Relaxed structures: I4/m Ti5Te4(100) on Pm-3m BaSnO3(110)

2 cells of Ti5Te4(100) on 3 of BaSnO3(110), with [001] along [1-11]; the film is strained by −0.5% and −4.5% in the plane and +2.2% along its normal. The learned potential PET-MAD placed the film on the substrate, for up to three pairs of terminations. DFT then relaxed up to 6 Å on each side of the interface, with the rest of the substrate held and the rest of the film rigid, and the same atoms of each slab alone.

The interface (21 Ba, 63 O, 21 Sn, 24 Te and 30 Ti atoms), relaxed in r2SCAN+rVV10:
159
Lattice="4.1233 5.8312 0 -8.2465 5.8312 0 0 0 51.2" pbc="T T F"
O -6.184 4.471 6.834
O -2.061 4.47 6.834
O 2.063 4.471 6.834
Ba -4.122 5.684 7.842
Ba 0.001 5.684 7.842
Ba -4.122 11.515 7.842
O 0.001 2.621 7.986
O -4.122 8.452 7.986
O 0.001 8.452 7.986
Sn -2.06 2.974 8.083
Sn 2.063 2.974 8.083
Sn -2.06 8.805 8.083
O -6.185 7.136 9.281
O -2.061 7.136 9.281
O 2.062 7.136 9.281
O -2.065 4.23 9.654
O 2.058 4.23 9.654
O -2.065 10.061 9.654
O -0.001 0.017 10.913
Sn -6.185 5.826 10.917
O -4.124 5.848 10.913
Sn -2.062 5.826 10.917
O -0.001 5.848 10.913
Sn 2.061 5.826 10.917
Ba -0.002 2.889 10.964
Ba -4.126 8.72 10.964
Ba -0.003 8.72 10.964
O -2.062 1.458 12.386
O -6.185 4.373 12.386
O -2.062 4.373 12.386
O 2.062 4.373 12.386
O -6.185 7.289 12.386
O -2.062 7.289 12.386
Ba 0 0 13.844
O -4.123 2.916 13.844
Sn -2.062 2.916 13.844
O 0 2.916 13.844
Sn 2.062 2.916 13.844
Ba -4.123 5.831 13.844
Ba 0 5.831 13.844
O -4.123 8.747 13.844
Sn -2.062 8.747 13.844
O -2.062 1.458 15.302
O -6.185 4.373 15.302
O -2.062 4.373 15.302
O 2.062 4.373 15.302
O -6.185 7.289 15.302
O -2.062 7.289 15.302
O 0 0 16.759
Ba -4.123 2.916 16.759
Ba 0 2.916 16.759
Sn -6.185 5.831 16.759
O -4.123 5.831 16.759
Sn -2.062 5.831 16.759
O 0 5.831 16.759
Sn 2.062 5.831 16.759
Ba -4.123 8.747 16.759
O -2.062 1.458 18.217
O -6.185 4.373 18.217
O -2.062 4.373 18.217
O 2.062 4.373 18.217
O -6.185 7.289 18.217
O -2.062 7.289 18.217
Ba 0 0 19.675
O -4.123 2.916 19.675
Sn -2.062 2.916 19.675
O 0 2.916 19.675
Sn 2.062 2.916 19.675
Ba -4.123 5.831 19.675
Ba 0 5.831 19.675
O -4.123 8.747 19.675
Sn -2.062 8.747 19.675
O -2.062 1.458 21.133
O -6.185 4.373 21.133
O -2.062 4.373 21.133
O 2.062 4.373 21.133
O -6.185 7.289 21.133
O -2.062 7.289 21.133
O -0.014 5.829 22.546
Ba 0.008 2.905 22.58
Sn -6.172 5.81 22.597
Sn -2.082 5.847 22.567
Sn 2.05 5.818 22.58
O -4.13 5.853 22.579
Ba -4.132 8.724 22.596
Ba -0.024 8.745 22.611
O -4.122 11.613 22.602
O -2.149 4.428 24.017
O 1.985 4.419 24.107
O -6.243 7.22 24.073
O -2.029 7.231 24.092
O 2.062 7.228 24.082
O -6.066 4.414 24.17
O -4.136 8.836 25.21
Ba -0.03 5.841 25.349
O -0.126 2.938 25.381
Sn -2.072 3.016 25.442
Ba -4.097 11.631 25.36
Ba -4.195 5.775 25.588
Sn -6.172 8.708 25.571
O 0.126 8.653 25.586
Sn -2.12 8.67 25.656
O -2.089 4.558 26.987
O -6.403 5.622 27.566
O -0.168 6.132 27.906
Te -0.677 2.04 28.316
Te 2.501 4.531 28.556
Ti -1.215 4.752 28.578
Ti -7.376 5.735 28.959
Ti 0.972 6.837 29.167
Ti 1.384 2.544 30.055
Te -3.354 3.663 30.296
Te -1.383 6.586 30.663
Ti 1.065 4.972 31.128
Ti -1.059 2.008 31.193
Te -6.936 6.155 31.688
Te -4.846 9.126 31.767
Ti -1.652 4.473 32.386
Ti 0.61 7.544 32.366
Ti 1.08 2.685 33.095
Ti 3.166 5.624 33.155
Te -3.639 6.016 33.457
Te -1.554 8.939 33.452
Te 0.533 5.263 33.965
Te -1.474 2.326 34.074
Ti -6.187 5.65 34.367
Ti -4.125 8.565 34.367
Ti -3.586 3.799 35.065
Ti -1.525 6.714 35.065
Te -6.446 8.019 35.74
Te -4.385 10.934 35.74
Ti -4.109 6.365 36.334
Ti -2.048 9.28 36.334
Te -1.775 4.706 36.928
Te 0.287 7.622 36.928
Ti -6.699 6.016 37.602
Ti -4.637 8.932 37.602
Ti -4.094 4.164 38.299
Ti -2.032 7.079 38.299
Te -0.542 1.652 38.647
Te 1.52 4.567 38.647
Te -4.587 6.703 39.191
Te -2.525 9.618 39.191
Ti -1.075 4.216 39.565
Ti 0.986 7.132 39.565
Ti 1.603 2.323 40.247
Ti 3.665 5.238 40.247
Te -3.423 3.686 40.949
Te -1.361 6.601 40.949
Ti -1.015 1.99 41.49
Ti 1.047 4.906 41.49
Te -6.896 6.145 42.166
Te -4.835 9.061 42.166
Ti -1.39 4.436 42.644
Ti 0.671 7.352 42.644
Ti 0.902 2.816 43.255
Ti 2.964 5.732 43.255
Te -1.54 2.356 44.463
Te 0.522 5.272 44.463

The strained slab of I4/m Ti5Te4(100) alone (24 Te and 30 Ti atoms), relaxed in r2SCAN+rVV10:
54
Lattice="4.1233 5.8312 0 -8.2465 5.8312 0 0 0 30.24" pbc="T T F"
Te -0.65 1.601 7.019
Te 1.555 4.415 7.059
Ti -0.913 4.078 8.193
Ti 1.052 6.853 8.196
Ti 1.282 2.323 8.851
Ti 3.434 5.37 8.852
Te -3.437 3.572 9.257
Te -1.418 6.517 9.324
Ti -1.108 1.924 9.97
Ti 0.969 4.827 9.967
Te -6.941 6.049 10.548
Te -4.891 8.973 10.484
Ti -1.688 4.488 11.204
Ti 0.407 7.448 11.203
Ti 1.032 2.62 11.884
Ti 3.072 5.507 11.884
Te -3.721 5.957 12.262
Te -1.657 8.875 12.262
Te -1.575 2.255 12.806
Te 0.464 5.186 12.786
Ti -6.275 5.585 13.162
Ti -4.214 8.501 13.162
Ti -3.675 3.734 13.86
Ti -1.613 6.65 13.86
Te -6.534 7.954 14.535
Te -4.473 10.87 14.535
Ti -4.197 6.3 15.129
Ti -2.136 9.216 15.129
Te -1.863 4.642 15.723
Te 0.199 7.557 15.723
Ti -6.787 5.952 16.397
Ti -4.725 8.868 16.397
Ti -4.182 4.099 17.094
Ti -2.121 7.015 17.094
Te -0.63 1.587 17.442
Te 1.431 4.503 17.442
Te -4.675 6.638 17.986
Te -2.614 9.554 17.986
Ti -1.164 4.152 18.36
Ti 0.898 7.067 18.36
Ti 1.515 2.258 19.042
Ti 3.577 5.174 19.042
Te -3.511 3.621 19.744
Te -1.45 6.537 19.744
Ti -1.103 1.926 20.285
Ti 0.958 4.842 20.285
Te -6.985 6.081 20.961
Te -4.923 8.996 20.961
Ti -1.479 4.372 21.439
Ti 0.583 7.288 21.439
Ti 0.814 2.752 22.05
Ti 2.876 5.668 22.05
Te -1.628 2.292 23.258
Te 0.433 5.207 23.258
